Relaxed crystal structures

Cs2Cd2In (I4/mmm), relaxed in r2SCAN:
{"group": "I4/mmm", "cell": {"a": 7.169, "c": 15.894}, "sites": [["Cs", "4d", 0, 0.5, 0.25], ["Cs", "4e", 0, 0, 0.3809], ["Cd", "8i", 0.3077, 0, 0], ["In", "4e", 0, 0, 0.1246]]}

Mg2Pt2In (P-3m1), relaxed in r2SCAN:
{"group": "P-3m1", "cell": {"a": 4.514, "c": 5.422}, "sites": [["In", "1a", 0, 0, 0], ["Pt", "2d", "1/3", "2/3", 0.1573], ["Mg", "2d", "1/3", "2/3", 0.6484]]}

Na2Pt2In (P-3m1), relaxed in r2SCAN:
{"group": "P-3m1", "cell": {"a": 4.617, "c": 5.833}, "sites": [["In", "1a", 0, 0, 0], ["Pt", "2d", "1/3", "2/3", 0.0922], ["Na", "2d", "1/3", "2/3", 0.617]]}

Na2Au2In (P-3m1), relaxed in r2SCAN:
{"group": "P-3m1", "cell": {"a": 4.726, "c": 6.049}, "sites": [["In", "1a", 0, 0, 0], ["Au", "2d", "1/3", "2/3", 0.1242], ["Na", "2d", "1/3", "2/3", 0.6369]]}

Sr2Pt2In (Cmmm), relaxed in r2SCAN:
{"group": "Cmmm", "cell": {"a": 4.343, "b": 14.247, "c": 4.292}, "sites": [["In", "2a", 0, 0, 0], ["Pt", "4i", 0, 0.1895, 0], ["Sr", "4j", 0, 0.36, 0.5]]}

Y2Ir2In (Cmmm), relaxed in r2SCAN:
{"group": "Cmmm", "cell": {"a": 4.072, "b": 14.168, "c": 3.898}, "sites": [["In", "2a", 0, 0, 0], ["Ir", "4i", 0, 0.1927, 0], ["Y", "4j", 0, 0.3601, 0.5]]}

La2Ir2In (Cmmm), relaxed in r2SCAN:
{"group": "Cmmm", "cell": {"a": 4.131, "b": 14.608, "c": 4.125}, "sites": [["In", "2a", 0, 0, 0], ["Ir", "4i", 0, 0.1925, 0], ["La", "4j", 0, 0.3619, 0.5]]}

Ca2Au2In (C2/c), relaxed in r2SCAN:
{"group": "C2/c", "cell": {"a": 10.51, "b": 5.789, "c": 8.322, "beta": 104.98}, "sites": [["Ca", "8f", 0.3493, 0.1486, 0.3504], ["Au", "8f", 0.1338, 0.1387, -0.0067], ["In", "4e", 0, 0.1767, 0.25]]}

Na2Au2In (R-3m), relaxed in r2SCAN:
{"group": "R-3m", "cell": {"a": 4.77, "c": 15.669}, "sites": [["In", "3a", 0, 0, 0], ["Au", "6c", 0, 0, 0.4048], ["Na", "6c", 0, 0, 0.2082]]}
